Relaxed surfaces of GaVO4 (P2/c)

Miller indices refer to the conventional cell with roughly a = 4.5 Å, b = 5.4 Å, c = 4.8 Å, beta = 90.6°. A slab's termination, or an adsorbate's site, needn't be the most stable one. Unless it was free, the lattice is the bulk crystal's, which may come from another functional.

A (010) slab (4 Ga, 16 O and 4 V atoms), relaxed in r2SCAN:
24
Lattice="4.4383 0 0 -0.0369 4.7563 0 0 0 24.1617" pbc="T T F"
O 1.115 2.653 7.231
O 3.268 4.482 7.231
Ga -0.009 1.189 7.839
V 2.191 3.567 8.223
O 1.223 0.249 8.762
O 3.197 2.129 8.762
O 1.198 2.66 9.93
O 3.185 4.474 9.93
V 2.21 1.189 10.361
Ga -0.028 3.567 11.074
O 1.062 0.439 11.431
O 3.358 1.939 11.431
O 1.044 2.817 12.73
O 3.339 4.318 12.73
Ga -0.009 1.189 13.088
V 2.191 3.567 13.8
O 1.216 0.282 14.231
O 3.204 2.096 14.231
O 1.204 2.627 15.4
O 3.178 4.507 15.4
V 2.21 1.189 15.939
Ga -0.028 3.567 16.323
O 1.133 0.275 16.931
O 3.287 2.104 16.931

A (111) slab (8 Ga, 32 O and 8 V atoms), relaxed in r2SCAN:
48
Lattice="6.5307 0 0 3.0414 6.3525 0 0 0 25.9404" pbc="T T F"
O 3.869 3.577 6.999
O 3.972 0.44 7.831
O 6.132 2.057 7.91
O 3.786 6.144 8.277
O 8.384 4.653 8.445
V 5.572 0.562 8.496
V 3.64 4.114 8.456
Ga 6.969 3.536 8.712
Ga 2.494 0.101 8.866
O 5.502 4.561 9.062
O 3.531 2.702 9.451
O 7.484 2.419 10.113
O 5.316 0.701 10.182
O 2.725 0.383 10.681
O 3.705 5.126 10.981
Ga 3.838 1.996 11.157
O 7.25 4.719 11.419
V 5.32 5.075 11.528
O 5.348 3.23 11.588
V 7.291 2.75 11.737
Ga 8.688 5.91 11.799
O 2.467 2.872 12.192
O 6.929 1.135 12.391
O 4.374 0.879 12.741
O 5.198 5.473 13.2
O 2.643 5.218 13.549
O 7.105 3.48 13.748
Ga 0.884 0.443 14.141
V 2.281 3.603 14.203
V 4.252 1.278 14.413
O 4.224 3.122 14.352
O 2.322 1.634 14.521
Ga 5.734 4.356 14.783
O 5.867 1.227 14.959
O 6.847 5.969 15.26
O 2.088 3.934 15.828
O 4.256 5.652 15.759
O 6.042 3.651 16.489
O 4.07 1.791 16.878
Ga 7.078 6.252 17.075
Ga 2.603 2.816 17.228
V 4 5.791 17.444
O 1.188 1.7 17.495
V 5.932 2.239 17.484
O 5.786 0.209 17.663
O 3.44 4.295 18.031
O 5.6 5.912 18.109
O 5.703 2.775 18.942

A (11-1) slab (8 Ga, 32 O and 8 V atoms), relaxed in r2SCAN:
48
Lattice="6.4803 0 0 -3.0145 6.3653 0 0 0 25.1986" pbc="T T F"
O 4.466 3.109 7.301
O 0.477 2.966 7.534
O 2.626 1.233 7.577
O 5.392 0.753 8.144
O -2.048 5.532 8.142
Ga 0.817 1.128 8.188
V 3.936 1.912 8.35
V -0.553 4.088 8.277
Ga 2.666 5.214 8.739
O 0.71 5.183 8.896
O 2.796 3.357 9.247
O -1.034 3.246 9.64
O 1.024 1.456 10.06
O 3.62 1.337 10.236
O 2.762 5.885 10.558
V 2.44 2.722 10.953
Ga 0.852 5.97 10.957
O -1.046 5.524 11.113
O 1.095 3.884 11.228
V 0.661 0.294 11.398
Ga -0.778 3.474 11.523
O 3.729 3.523 11.833
O -0.658 1.686 12.114
O 1.958 1.56 12.318
O 1.057 6.17 12.881
O -2.808 6.043 13.085
O -0.715 4.206 13.366
Ga 3.792 4.256 13.675
V 5.368 1.071 13.8
O 1.92 3.845 13.971
O 4.061 2.206 14.086
Ga 2.162 1.759 14.241
V 0.575 5.008 14.246
O 0.253 1.845 14.641
O 2.409 0.027 14.963
O 1.991 6.273 15.139
O 4.048 4.483 15.559
O 0.219 4.372 15.952
O 2.305 2.546 16.303
Ga 0.349 2.516 16.46
V -0.921 5.818 16.849
V 3.567 3.641 16.922
Ga 5.212 0.236 17.011
O 0.637 0.611 17.054
O 5.063 2.198 17.056
O 3.403 0.132 17.621
O 2.538 4.763 17.665
O -1.452 4.62 17.898

A (120) slab (10 Ga, 40 O and 10 V atoms), relaxed in r2SCAN:
60
Lattice="4.7564 0 0 0.0689 10.4257 0 0 0 26.2779" pbc="T T F"
O 3.023 6.05 6.841
O 1.064 4.122 6.856
O 3.028 0.198 7.127
V 1.904 5.064 7.792
Ga 3.939 7.068 7.978
O 0.813 6.382 8.447
O 4.58 8.744 8.355
V 3.646 0.024 8.555
O 0.37 0.95 8.625
O 2.699 4.203 9.082
Ga 1.3 8.006 9.465
O 2.799 1.462 9.57
O 2.985 7.012 9.646
O 2.16 9.64 9.572
Ga 3.628 3.004 10.107
V 1.205 0.711 10.277
O 0.604 2.608 10.607
O 4.535 5.067 10.784
O 4.598 10.299 10.812
O 0.417 7.628 11.035
V 3.649 6.419 11.24
Ga 1.239 4.09 11.659
O 2.92 3.227 11.898
O 2.158 5.79 11.895
O 1.95 0.548 12
O 2.72 8.242 12.021
Ga 3.568 9.941 12.388
V 1.22 7.701 12.75
O 4.456 6.551 12.991
O 4.36 1.276 13.096
O 0.465 9.15 13.182
O 0.37 3.875 13.287
V 3.606 2.724 13.528
Ga 1.258 0.485 13.89
O 2.106 2.184 14.257
O 2.876 9.878 14.278
O 2.667 4.636 14.383
O 1.906 7.198 14.38
Ga 3.586 6.335 14.619
V 1.176 4.007 15.038
O 4.408 2.798 15.242
O 0.227 0.127 15.466
O 0.29 5.359 15.494
O 4.221 7.818 15.671
V 3.621 9.714 16.001
Ga 1.198 7.422 16.17
O 1.84 3.414 16.631
O 2.665 0.786 16.706
O 2.026 8.964 16.707
Ga 3.525 2.42 16.813
O 2.126 6.223 17.196
O 4.455 9.475 17.653
V 1.179 10.401 17.723
O 4.013 4.044 17.831
O 0.245 1.681 17.923
Ga 0.887 3.357 18.3
V 2.921 5.362 18.486
O 1.797 10.227 19.151
O 1.802 4.376 19.437
O 3.761 6.303 19.422
